Relaxed structures from a DFT study of Ta in place of Li at the 180° domain wall on (11-20) in R3c LiTaO3

They can include metastable forms and reference structures, such as a clean host or a free molecule. Learned potentials proposed many of the starting structures, and made any amorphous part.

The defect with the wall at one place (Li43O132Ta45, charge +4), relaxed in r2SCAN+rVV10:
220
Lattice="9.1771 2.954 0 -9.1771 5.908 0 4.5895 1.4774 28.1555" pbc="T T T"
O -1.545 2.25 0.318
O 3.051 4.866 0.347
O -6.13 5.21 0.307
O -1.539 7.816 0.338
O 3.139 2.032 0.658
O -1.452 4.985 0.655
Ta 1.847 0.619 1.309
Ta -2.752 3.584 1.319
Li 0.235 3.588 1.325
Ta 4.15 3.553 1.312
Li 7.097 3.57 1.34
Li -4.352 6.541 1.309
Ta -0.451 6.511 1.32
Li 2.519 6.537 1.343
O 5.429 4.991 1.926
O 0.838 7.942 1.922
O 5.438 2.288 2.207
O 0.846 5.245 2.207
O 0.828 1.931 2.264
O -3.763 4.893 2.266
O -1.457 3.394 2.842
O -6.048 6.346 2.845
O 3.143 3.755 2.936
O -1.45 6.705 2.939
O 7.731 3.504 3.199
O 3.144 6.461 3.202
Ta -0.481 2.06 3.846
Li 4.789 5.032 3.842
Li 0.206 7.985 3.842
Li 2.506 2.087 3.853
Ta 6.404 2.067 3.866
Ta -5.074 5.017 3.854
Li -2.084 5.039 3.861
Ta 1.818 5.017 3.86
O 0.845 3.503 4.488
O -3.746 6.459 4.492
O 0.85 0.801 4.75
O -3.737 3.758 4.748
O 5.436 3.407 4.835
O 0.849 6.359 4.835
O 3.142 4.882 5.407
O -1.446 7.837 5.407
O -1.442 2.28 5.493
O -6.031 5.233 5.499
O 3.137 2.026 5.753
O -1.451 4.981 5.753
Ta 1.81 0.583 6.39
Ta -2.776 3.534 6.388
Ta 4.11 3.541 6.38
Li 0.214 3.562 6.383
Li 7.09 3.554 6.403
Li -4.373 6.518 6.386
Ta -0.476 6.495 6.378
Li 2.498 6.506 6.401
O 5.438 4.982 7.043
O 0.849 7.937 7.044
O 5.436 2.276 7.305
O 0.846 5.229 7.306
O 0.839 1.916 7.403
O -3.751 4.869 7.4
O -1.467 3.411 7.98
O 3.142 3.766 8.036
O -6.056 6.368 7.981
O -1.446 6.72 8.034
O 7.725 3.512 8.322
O 3.134 6.467 8.32
Ta -0.45 2.103 8.927
Li 2.53 2.112 8.927
Ta 6.44 2.075 8.928
Ta 1.85 5.03 8.928
Li 4.803 5.049 8.899
Ta -5.04 5.058 8.922
Li -2.056 5.066 8.923
Li 0.215 8.005 8.902
O 0.845 3.507 9.592
O -3.743 6.46 9.59
O 5.346 3.386 9.9
O 9.931 3.727 9.935
O 0.758 6.341 9.901
O 5.345 6.679 9.925
O 3.045 4.827 10.565
O 7.67 5.179 10.588
O -1.541 7.779 10.566
O 3.085 8.131 10.588
O 2.973 2.099 10.902
O -1.615 5.053 10.902
Ta 6.527 6.46 11.441
Li 1.291 3.531 11.512
Ta 4.251 3.548 11.466
Li 8.167 3.505 11.52
Li -3.302 6.484 11.509
Ta -0.334 6.503 11.469
Li 3.568 6.458 11.534
Ta 1.947 9.408 11.452
O 5.255 5.07 12.161
O 0.673 8.019 12.171
O 0.691 1.868 12.465
O 5.251 2.227 12.534
O -3.905 4.824 12.464
O 0.657 5.178 12.541
O 2.971 3.715 13.092
O -1.619 6.657 13.088
O -1.659 3.332 13.187
O -6.243 6.305 13.19
O 7.552 3.59 13.44
O 2.95 6.555 13.459
Li 3.619 2.084 13.987
Li -1.006 5.007 13.974
Ta 1.98 5.021 14.036
Li 5.855 5.038 13.997
Ta 8.828 5.096 14.001
Ta -2.602 7.972 14.023
Li 1.252 7.975 14.04
Ta 4.242 8.056 14.012
O 0.636 3.605 14.747
O -3.942 6.569 14.746
O 5.269 3.397 15.003
O 0.662 6.337 15.034
O 9.763 3.689 15.113
O 5.192 6.656 15.082
O 7.511 5.178 15.669
O -1.652 7.789 15.735
O 2.916 8.159 15.68
O 2.91 4.819 15.752
O 2.959 2.148 15.943
O -1.664 5.057 15.951
Ta 11.117 3.648 16.471
Ta 6.461 6.463 16.523
Li 1.267 3.638 16.6
Ta 4.291 3.598 16.581
Li 8.108 3.552 16.578
Ta -0.44 6.42 16.552
Li 3.444 6.525 16.592
Li -3.371 6.589 16.626
O 5.201 5.118 17.341
O 0.611 8.04 17.432
O 5.212 7.848 17.532
O 5.166 2.25 17.641
O 9.819 4.861 17.583
O 0.601 5.228 17.67
O 2.916 3.692 18.198
O -1.706 6.705 18.192
O 7.497 6.4 18.257
O 2.787 9.204 18.314
O 7.494 3.649 18.522
O 2.794 6.64 18.59
Ta 8.687 5.179 19.096
Li 3.587 2.088 19.207
Ta 6.527 2.131 19.198
Ta 1.946 4.891 19.207
Li -1.095 5.141 19.189
Ta 1.341 8.03 19.215
Ta 4.376 7.999 19.182
Li 5.748 5.021 19.251
O 0.603 3.635 19.886
O -3.988 6.577 19.871
O 0.611 6.461 20.048
O 5.181 3.36 20.103
O 9.77 3.639 20.099
O 5.206 6.663 20.167
O 7.509 5.215 20.74
O 2.786 8.178 20.667
O 2.917 4.879 20.818
O -1.666 7.819 20.812
O 2.896 2.134 21.078
O -1.656 5.107 21.084
Li 1.247 3.594 21.816
Ta 4.255 3.56 21.798
Li 8.072 3.604 21.775
Li -3.386 6.531 21.799
Li 3.555 6.529 21.784
Ta 6.567 6.546 21.813
Ta 11.113 3.68 21.923
Ta -0.435 6.528 21.913
O 5.235 5.089 22.384
O 0.641 8.052 22.373
O 9.768 4.848 22.636
O 5.201 7.785 22.642
O 5.227 2.244 22.739
O 0.645 5.214 22.709
O 2.909 3.723 23.284
O -1.677 6.667 23.337
O 7.535 6.336 23.4
O 2.971 9.316 23.415
O 7.521 3.616 23.656
O 2.932 6.586 23.658
Li 5.836 5.028 24.336
Li 3.59 2.135 24.368
Ta 6.518 2.161 24.402
Li -0.993 5.029 24.396
Ta 8.824 5.022 24.414
Ta 1.979 5.071 24.351
Li 1.287 7.942 24.38
Ta 4.295 7.962 24.378
O 0.658 3.594 24.931
O -3.917 6.547 24.956
O 5.221 3.358 25.215
O 0.634 6.279 25.207
O 9.862 3.705 25.288
O 5.278 6.651 25.301
O 2.976 4.823 25.934
O 7.556 5.166 25.892
O -1.613 7.782 25.944
O 2.97 8.132 25.868
O 12.144 5.071 26.225
O 7.553 8.014 26.236
Li 1.276 3.517 26.861
Li 8.178 3.51 26.912
Li -3.291 6.47 26.875
Ta -0.339 6.461 26.924
Li 3.545 6.479 26.889
Ta 6.535 6.514 26.949
Ta 1.965 9.459 26.917
Ta 4.228 3.514 26.957
O 5.262 5.059 27.504
O 0.68 8.013 27.487
O 5.372 2.231 27.812
O 9.931 4.827 27.828
O 0.787 5.184 27.816
O 5.341 7.786 27.832

The defect with the wall at one place (Li43O132Ta45, charge +4), relaxed in r2SCAN+rVV10:
220
Lattice="9.1771 2.954 0 -9.1771 5.908 0 4.5895 1.4774 28.1555" pbc="T T T"
O -1.559 2.29 0.325
O 2.994 4.892 0.348
O -6.15 5.246 0.326
O -1.598 7.848 0.348
O 3.101 2.065 0.662
O -1.486 5.018 0.662
Ta 1.82 0.615 1.228
Ta -2.764 3.569 1.225
Ta 4.136 3.611 1.202
Ta -0.462 6.572 1.212
Li 0.197 3.587 1.273
Li 7.095 3.613 1.294
Li -4.388 6.542 1.27
Li 2.496 6.567 1.279
O 5.409 5.001 1.922
O 0.814 7.961 1.931
O 5.391 2.293 2.224
O 0.796 5.249 2.226
O 0.829 1.939 2.301
O -3.764 4.891 2.294
O -6.072 6.369 2.849
O -1.484 3.402 2.852
O 3.146 3.784 2.947
O -1.448 6.72 2.95
O 7.714 3.517 3.219
O 3.111 6.481 3.2
Li 2.491 2.11 3.735
Li -2.132 5.033 3.748
Ta -0.494 2.096 3.795
Ta 1.836 4.976 3.761
Li 4.809 5.034 3.758
Ta -5.089 5.054 3.783
Ta -2.756 7.924 3.772
Li 0.235 8.005 3.801
O 0.85 3.512 4.507
O -3.748 6.456 4.505
O 0.825 0.781 4.794
O 5.47 3.415 4.841
O -3.783 3.721 4.764
O 0.9 6.383 4.873
O 3.153 4.893 5.429
O -1.43 7.821 5.44
O -1.424 2.298 5.512
O -6.038 5.237 5.495
O 3.15 2.061 5.711
O -1.473 4.969 5.704
Ta -0.453 6.424 6.231
Ta 1.926 0.698 6.313
Ta -2.805 3.519 6.342
Ta 4.203 3.608 6.283
Li 2.557 6.52 6.338
Li 0.22 3.48 6.361
Li 7.223 3.546 6.354
Li -4.32 6.434 6.386
O 5.463 4.953 7.102
O 0.876 7.94 7.192
O 5.45 2.222 7.292
O 0.845 5.209 7.344
O 0.885 1.889 7.43
O -3.68 4.867 7.401
O -1.43 3.425 7.959
O 3.166 3.671 8.017
O -5.984 6.32 7.953
O -1.3 6.775 8.074
O 3.171 6.422 8.282
O 7.87 3.431 8.35
Ta 6.287 2.073 8.942
Ta 1.976 4.892 8.856
Li 2.584 1.976 8.95
Ta -0.459 2.225 8.968
Ta -5.04 4.986 8.958
Li -2.1 5.03 8.967
Li 4.915 5.05 9.011
Ta 0.146 7.949 8.976
O 0.884 3.482 9.646
O -3.702 6.448 9.632
O 10.053 3.61 9.809
O 5.458 3.408 9.927
O 0.893 6.432 9.859
O 5.483 6.712 9.864
O -1.299 7.801 10.427
O 3.155 4.855 10.501
O 7.746 5.192 10.579
O 3.153 8.16 10.573
O 3.143 2.01 10.844
O -1.409 4.983 10.839
Li 7.11 3.542 11.544
Li 2.594 6.467 11.536
Li 0.241 3.523 11.577
Ta 4.097 3.526 11.574
Li -4.303 6.494 11.56
Ta 6.409 6.511 11.558
Ta -0.448 6.391 11.684
Ta 1.922 9.451 11.673
O 5.429 4.982 12.144
O 0.846 7.928 12.133
O 5.464 2.287 12.403
O 0.896 5.223 12.397
O 0.842 1.903 12.47
O -3.74 4.873 12.5
O -1.422 3.395 13.044
O -6.013 6.358 13.097
O 3.13 3.736 13.161
O -1.484 6.664 13.175
O 7.732 3.486 13.419
O 3.143 6.456 13.416
Ta 6.37 2.11 14.138
Li -2.102 4.983 14.129
Li 4.829 5.043 14.096
Ta 8.685 5.001 14.112
Li 0.2 8.038 14.141
Li 2.48 2.089 14.157
Ta 1.841 5.05 14.175
Ta 4.146 7.91 14.164
O 0.83 3.523 14.692
O -3.772 6.479 14.716
O 10.031 3.793 14.968
O 0.802 6.367 15.05
O 5.444 6.713 14.977
O 5.387 3.421 15.062
O -1.482 7.848 15.629
O 3.109 4.906 15.654
O 7.689 5.249 15.695
O 3.101 8.198 15.704
O 3.112 2.057 15.997
O -1.479 5 15.986
Li 0.211 3.601 16.622
Li 7.12 3.594 16.65
Li -4.401 6.556 16.637
Ta 4.129 3.558 16.709
Ta 11.002 3.611 16.686
Ta -0.478 6.521 16.678
Li 2.488 6.562 16.672
Ta 6.436 6.558 16.718
O 0.808 7.967 17.249
O 5.403 5.012 17.265
O 5.323 2.286 17.593
O 9.878 4.888 17.577
O 0.734 5.244 17.59
O 5.293 7.841 17.573
O 7.621 6.345 18.234
O 3.028 9.293 18.223
O 3.025 3.728 18.264
O -1.563 6.686 18.254
O 7.528 3.609 18.571
O 2.937 6.562 18.574
Ta 1.926 5.042 19.229
Li 5.839 5.007 19.241
Ta 8.827 5.012 19.236
Ta -2.651 7.993 19.235
Li 1.25 7.962 19.225
Ta 4.228 7.977 19.226
Li 3.556 2.058 19.259
Li -1.022 5.025 19.256
O 0.647 3.603 19.843
O -3.939 6.561 19.839
O 5.231 3.35 20.124
O 0.639 6.306 20.124
O 9.839 3.701 20.183
O 5.248 6.663 20.181
O 7.532 5.2 20.758
O 2.947 8.156 20.761
O 2.933 4.839 20.852
O -1.651 7.797 20.856
O 2.933 2.133 21.118
O -1.655 5.09 21.116
Li 1.286 3.563 21.758
Ta 4.258 3.578 21.777
Li 8.158 3.556 21.777
Li -3.308 6.518 21.759
Ta -0.328 6.529 21.782
Li 3.569 6.509 21.768
Ta 6.557 6.535 21.762
Ta 1.972 9.486 21.77
O 5.232 5.092 22.405
O 0.645 8.043 22.409
O 9.813 4.837 22.665
O 5.227 7.794 22.666
O 5.226 2.236 22.752
O 0.64 5.188 22.752
O 2.934 3.713 23.324
O -1.655 6.666 23.323
O 7.518 6.314 23.409
O 2.931 9.269 23.415
O 7.527 3.614 23.669
O 2.939 6.568 23.669
Li 3.578 2.089 24.316
Li -1.015 5.041 24.318
Li 5.862 5.034 24.299
Ta 1.965 5.054 24.295
Ta 8.851 5.062 24.305
Ta -2.626 8.009 24.294
Li 1.271 7.986 24.302
Ta 4.266 8.012 24.306
O 0.638 3.613 24.959
O -3.95 6.566 24.96
O 5.23 3.366 25.222
O 0.641 6.319 25.222
O 9.826 3.726 25.317
O 5.237 6.679 25.319
O 7.543 5.184 25.896
O 2.955 8.135 25.897
O 2.935 4.83 25.952
O -1.654 7.783 25.95
O 12.119 5.082 26.236
O 7.529 8.037 26.238
Li 1.273 3.546 26.816
Li 8.13 3.53 26.839
Ta 4.225 3.567 26.844
Li -3.316 6.498 26.818
Ta -0.364 6.521 26.844
Li 3.545 6.484 26.843
Ta 6.526 6.493 26.843
Ta 1.938 9.446 26.837
O 5.232 5.088 27.509
O 0.643 8.043 27.507
O 5.317 2.254 27.817
O 9.909 4.87 27.841
O 0.73 5.209 27.816
O 5.323 7.822 27.851

The defect with the wall at one place (Li43O132Ta45, charge +4), relaxed in r2SCAN+rVV10:
220
Lattice="9.1771 2.954 0 -9.1771 5.908 0 4.5895 1.4774 28.1555" pbc="T T T"
O -1.551 2.277 0.315
O 3.02 4.885 0.344
O -6.139 5.229 0.317
O -1.568 7.84 0.344
O 3.112 2.051 0.653
O -1.477 5.006 0.653
Ta 1.828 0.618 1.267
Ta -2.755 3.566 1.263
Li 0.22 3.592 1.28
Ta 4.129 3.586 1.258
Li 7.085 3.596 1.303
Li -4.368 6.548 1.281
Ta -0.458 6.54 1.255
Li 2.491 6.549 1.301
O 5.414 4.998 1.925
O 0.826 7.954 1.925
O 5.399 2.293 2.211
O 0.81 5.247 2.21
O 0.813 1.94 2.269
O -3.776 4.893 2.268
O -1.48 3.415 2.847
O -6.069 6.37 2.848
O 3.135 3.778 2.938
O -1.452 6.734 2.938
O 7.702 3.527 3.2
O 3.112 6.481 3.196
Ta -0.495 2.087 3.799
Li 2.498 2.108 3.818
Ta -5.08 5.04 3.791
Ta 1.808 5.007 3.811
Li 4.78 5.023 3.802
Li -2.087 5.063 3.813
Ta -2.781 7.96 3.812
Li 0.186 7.979 3.801
O 0.839 3.506 4.489
O -3.752 6.459 4.49
O -3.769 3.75 4.746
O 0.82 0.796 4.751
O 5.43 3.404 4.844
O 0.842 6.358 4.846
O 3.126 4.898 5.411
O -1.464 7.849 5.416
O -1.442 2.302 5.496
O -6.031 5.25 5.496
O 3.113 2.043 5.762
O -1.473 4.997 5.758
Ta -2.786 3.527 6.335
Li 0.218 3.565 6.348
Ta 4.109 3.566 6.331
Ta -7.368 6.466 6.335
Li -4.376 6.514 6.35
Ta -0.476 6.517 6.331
Li 7.08 3.57 6.359
Li 2.498 6.514 6.372
O 5.438 4.985 7.039
O 0.845 7.938 7.053
O 5.412 2.269 7.325
O 0.823 5.227 7.332
O 0.842 1.91 7.416
O -3.758 4.866 7.415
O -1.482 3.424 7.987
O 3.155 3.805 8.039
O -6.07 6.385 7.988
O -1.44 6.728 8.042
O 7.707 3.525 8.318
O 3.108 6.488 8.342
Li 2.543 2.157 8.815
Li -2.097 5.07 8.848
Ta -0.458 2.124 8.866
Ta 1.844 5.026 8.914
Li 4.773 5.032 8.856
Ta -5.053 5.086 8.891
Ta -2.725 7.965 8.889
Li 0.21 7.958 8.906
O 0.842 3.494 9.6
O -3.745 6.461 9.605
O 5.376 3.404 9.914
O 5.311 6.654 9.925
O 9.874 3.68 9.962
O 0.778 6.344 9.957
O 3.042 4.814 10.595
O 7.659 5.178 10.58
O -1.514 7.783 10.575
O 3.065 8.162 10.597
O 2.986 2.115 10.842
O -1.629 5.021 10.841
Ta 1.953 0.649 11.358
Ta -0.446 6.389 11.431
Ta 6.471 6.399 11.396
Li 8.136 3.517 11.483
Li 1.276 3.579 11.502
Ta 4.295 3.562 11.452
Li -3.373 6.525 11.521
Li 3.411 6.486 11.509
O 5.262 5.069 12.227
O 0.673 8.014 12.316
O -3.908 4.842 12.428
O 0.689 1.867 12.479
O 5.202 2.207 12.523
O 0.645 5.198 12.555
O -1.634 3.426 13.142
O 2.958 3.675 13.08
O -1.66 6.691 13.065
O -6.343 6.218 13.218
O 7.524 3.627 13.407
O 2.83 6.613 13.483
Ta 8.713 5.163 13.984
Li 3.605 2.055 14.092
Ta 6.542 2.117 14.071
Ta 1.965 4.87 14.081
Li 5.777 5.003 14.142
Li -1.066 5.12 14.075
Ta 1.374 8.009 14.113
Ta 4.406 7.978 14.062
O 0.633 3.611 14.777
O -3.955 6.553 14.756
O 0.634 6.441 14.937
O 5.206 3.34 14.989
O 9.792 3.615 14.989
O 5.219 6.638 15.059
O 7.529 5.202 15.625
O 2.807 8.158 15.567
O 2.93 4.862 15.707
O -1.653 7.801 15.693
O 2.91 2.122 15.964
O -1.642 5.095 15.969
Li 1.258 3.594 16.703
Ta 4.264 3.557 16.677
Li 8.071 3.588 16.666
Li -3.38 6.529 16.685
Li 3.556 6.518 16.668
Ta 6.578 6.534 16.693
Ta 11.12 3.672 16.806
Ta -0.429 6.524 16.797
O 5.246 5.08 17.27
O 0.643 8.047 17.261
O 9.775 4.845 17.524
O 5.21 7.78 17.528
O 5.227 2.24 17.629
O 0.646 5.21 17.6
O 2.917 3.723 18.177
O -1.674 6.67 18.226
O 7.537 6.336 18.284
O 2.971 9.314 18.301
O 7.509 3.618 18.547
O 2.924 6.587 18.546
Li 5.848 5.031 19.222
Ta 1.984 5.061 19.236
Li 3.589 2.131 19.259
Ta 6.517 2.153 19.292
Li -0.995 5.026 19.284
Ta 8.829 5.019 19.295
Li 1.296 7.947 19.263
Ta 4.3 7.957 19.253
O 0.65 3.599 19.821
O -3.926 6.549 19.844
O 5.203 3.362 20.107
O 0.618 6.288 20.096
O 9.844 3.698 20.168
O 5.259 6.643 20.181
O 2.953 8.148 20.747
O 2.954 4.852 20.832
O 7.536 5.186 20.77
O -1.637 7.809 20.844
O 2.933 2.138 21.108
O -1.658 5.083 21.118
Li 1.291 3.541 21.781
Ta 4.254 3.553 21.837
Li 8.196 3.55 21.82
Li -3.287 6.492 21.794
Ta -0.308 6.497 21.798
Li 3.575 6.522 21.795
Ta 6.565 6.538 21.821
Ta 1.997 9.479 21.789
O 5.249 5.074 22.408
O 0.665 8.028 22.39
O 5.248 2.22 22.736
O 9.817 4.812 22.662
O 0.661 5.171 22.737
O 5.227 7.769 22.666
O 2.939 3.712 23.314
O -1.642 6.668 23.306
O 7.548 6.321 23.415
O 2.959 9.273 23.404
O 7.533 3.612 23.671
O 2.943 6.565 23.665
Li -1.001 5.048 24.346
Li 5.882 5.007 24.342
Ta 8.875 5.033 24.34
Ta 1.97 5.069 24.343
Ta -2.604 8.007 24.331
Li 1.277 7.973 24.325
Li 3.589 2.083 24.353
Ta 4.272 7.988 24.351
O 0.668 3.594 24.958
O -3.923 6.548 24.954
O 5.234 3.337 25.216
O 0.645 6.297 25.216
O 9.847 3.704 25.312
O 5.257 6.659 25.312
O 2.968 4.827 25.946
O 7.557 5.18 25.888
O -1.621 7.779 25.946
O 2.967 8.133 25.889
O 12.129 5.075 26.233
O 7.541 8.03 26.231
Li 1.286 3.52 26.848
Li -3.307 6.475 26.846
Ta 4.245 3.534 26.883
Li 8.149 3.528 26.865
Ta -0.351 6.489 26.893
Li 3.57 6.48 26.871
Ta 6.543 6.495 26.878
Ta 1.949 9.453 26.883
O 5.255 5.067 27.502
O 0.666 8.021 27.503
O 5.344 2.234 27.813
O 9.919 4.845 27.841
O 0.756 5.188 27.811
O 5.331 7.799 27.842

The defect with the wall at one place (Li43O132Ta45, charge +4), relaxed in r2SCAN+rVV10:
220
Lattice="9.1771 2.954 0 -9.1771 5.908 0 4.5895 1.4774 28.1555" pbc="T T T"
O -1.558 2.279 0.314
O 3.013 4.889 0.346
O -6.145 5.232 0.316
O -1.576 7.844 0.346
O 3.103 2.055 0.652
O -1.486 5.01 0.652
Ta 1.818 0.623 1.271
Ta -2.764 3.569 1.264
Li 0.207 3.591 1.282
Ta 4.121 3.588 1.256
Li 7.078 3.6 1.304
Li -4.382 6.548 1.282
Ta -0.468 6.543 1.256
Li 2.482 6.555 1.301
O 5.407 5 1.925
O 0.82 7.954 1.924
O 5.387 2.294 2.213
O 0.798 5.248 2.212
O 0.803 1.942 2.268
O -3.785 4.895 2.266
O -1.487 3.418 2.844
O -6.076 6.373 2.845
O 3.127 3.783 2.94
O -1.461 6.738 2.941
O 7.689 3.529 3.201
O 3.1 6.483 3.197
Ta -0.511 2.09 3.806
Li 2.487 2.11 3.817
Ta 6.383 2.054 3.813
Ta -5.091 5.041 3.792
Ta 1.797 5.008 3.809
Li 4.776 5.026 3.801
Li -2.096 5.063 3.815
Li 0.179 7.982 3.797
O 0.828 3.508 4.489
O -3.762 6.461 4.491
O 0.809 0.796 4.744
O -3.779 3.751 4.741
O 5.417 3.405 4.851
O 0.832 6.359 4.853
O 3.109 4.905 5.419
O -1.479 7.856 5.423
O -1.458 2.308 5.49
O -6.046 5.255 5.489
O 3.106 2.049 5.759
O -1.481 5.003 5.76
Ta -2.81 3.543 6.344
Li 0.183 3.572 6.344
Ta 4.09 3.576 6.333
Li 7.053 3.584 6.348
Ta -7.383 6.476 6.334
Ta -0.489 6.528 6.33
Li -4.408 6.51 6.352
Li 2.478 6.524 6.371
O 5.427 4.987 7.043
O 0.835 7.944 7.055
O 5.4 2.269 7.327
O 0.81 5.231 7.346
O 0.835 1.932 7.394
O -3.774 4.876 7.402
O -1.481 3.426 7.97
O -6.072 6.383 7.974
O 3.153 3.794 8.055
O -1.435 6.721 8.055
O 7.693 3.527 8.303
O 3.095 6.485 8.332
Ta -0.486 2.1 8.844
Li 2.513 2.134 8.833
Ta 1.812 4.996 8.92
Li 4.76 5.012 8.878
Ta -5.101 5.062 8.892
Li -2.129 5.055 8.86
Ta -2.751 7.939 8.877
Li 0.216 7.94 8.932
O 0.844 3.485 9.612
O -3.742 6.449 9.593
O 9.96 3.71 9.876
O 5.377 6.673 9.863
O 5.462 3.391 9.979
O 0.875 6.345 10.036
O -1.44 7.82 10.532
O 3.136 4.859 10.552
O 7.717 5.239 10.591
O 3.11 8.213 10.62
O -1.506 4.979 10.824
O 3.11 2.06 10.851
Ta 1.886 0.716 11.37
Li 7.286 3.534 11.434
Ta 6.423 6.446 11.387
Li -4.204 6.528 11.429
Li 2.548 6.498 11.412
Li 0.274 3.55 11.462
Ta 4.239 3.599 11.459
Ta -0.503 6.447 11.452
O 5.4 5.018 12.217
O 0.782 7.991 12.296
O -3.826 4.877 12.428
O 0.739 1.891 12.488
O 5.283 2.22 12.508
O 0.713 5.216 12.537
O -1.527 3.428 13.093
O 3.071 3.67 13.123
O -1.552 6.693 13.113
O -6.287 6.213 13.216
O 7.536 3.609 13.419
O 2.86 6.598 13.487
Ta 8.703 5.125 14.009
Ta 4.422 7.947 14.044
Li 3.614 2.022 14.115
Ta 1.97 4.833 14.054
Li -1.015 5.097 14.095
Ta -2.643 7.993 14.071
Ta 1.414 7.987 14.119
Li 5.76 4.961 14.156
O 0.657 3.588 14.771
O -3.934 6.526 14.751
O 0.662 6.43 14.947
O 5.232 3.313 15.009
O 9.822 3.598 14.982
O 5.246 6.616 15.042
O 7.538 5.199 15.619
O 2.836 8.148 15.568
O 2.937 4.852 15.702
O -1.647 7.789 15.708
O 2.924 2.112 15.967
O -1.625 5.082 15.967
Li 1.263 3.6 16.698
Ta 4.26 3.561 16.679
Li 8.052 3.574 16.674
Li -3.379 6.54 16.689
Li 3.535 6.506 16.664
Ta 6.574 6.545 16.702
Ta 11.125 3.668 16.807
Ta -0.424 6.527 16.795
O 5.254 5.078 17.268
O 0.657 8.042 17.264
O 9.783 4.841 17.523
O 5.216 7.778 17.523
O 5.224 2.241 17.638
O 0.649 5.206 17.606
O 2.92 3.72 18.181
O -1.668 6.667 18.229
O 7.543 6.331 18.281
O 2.978 9.31 18.302
O 7.512 3.616 18.55
O 2.928 6.584 18.546
Li 5.85 5.024 19.224
Ta 1.982 5.06 19.236
Li 3.594 2.13 19.257
Ta 6.518 2.149 19.29
Li -0.989 5.026 19.284
Ta 8.833 5.016 19.297
Li 1.295 7.944 19.265
Ta 4.297 7.954 19.259
O 0.653 3.595 19.823
O -3.922 6.542 19.845
O 5.206 3.358 20.111
O 0.62 6.287 20.098
O 9.847 3.694 20.167
O 5.262 6.638 20.178
O 2.957 8.146 20.748
O 2.954 4.851 20.833
O 7.539 5.185 20.77
O -1.637 7.807 20.846
O 2.933 2.136 21.107
O -1.658 5.081 21.117
Li 1.29 3.542 21.784
Li 8.191 3.548 21.821
Ta 4.253 3.553 21.838
Li -3.288 6.493 21.796
Ta -0.31 6.497 21.799
Li 3.572 6.517 21.799
Ta 6.565 6.537 21.82
Ta 1.996 9.48 21.792
O 5.248 5.074 22.408
O 0.665 8.027 22.39
O 5.245 2.219 22.737
O 9.816 4.81 22.663
O 0.658 5.171 22.738
O 5.226 7.768 22.666
O 2.936 3.712 23.314
O -1.644 6.669 23.307
O 7.547 6.321 23.415
O 2.958 9.273 23.405
O 7.529 3.613 23.672
O 2.939 6.566 23.666
Li -1.004 5.049 24.348
Li 5.877 5.006 24.344
Ta 8.871 5.032 24.341
Ta 1.966 5.069 24.345
Ta -2.608 8.007 24.332
Li 1.273 7.97 24.327
Li 3.585 2.085 24.354
Ta 4.27 7.987 24.351
O 0.665 3.593 24.959
O -3.926 6.547 24.955
O 5.229 3.337 25.217
O 0.64 6.296 25.217
O 9.843 3.703 25.312
O 5.252 6.659 25.312
O 2.965 4.828 25.946
O 7.553 5.182 25.889
O -1.625 7.78 25.946
O 2.964 8.135 25.89
O 12.123 5.076 26.234
O 7.535 8.031 26.232
Li 1.284 3.52 26.849
Li -3.311 6.476 26.848
Ta 4.239 3.534 26.884
Li 8.144 3.529 26.867
Ta -0.358 6.489 26.896
Li 3.565 6.481 26.872
Ta 6.537 6.496 26.88
Ta 1.944 9.453 26.884
O 5.25 5.068 27.503
O 0.661 8.022 27.504
O 5.338 2.234 27.812
O 9.911 4.845 27.842
O 0.75 5.188 27.81
O 5.323 7.799 27.843
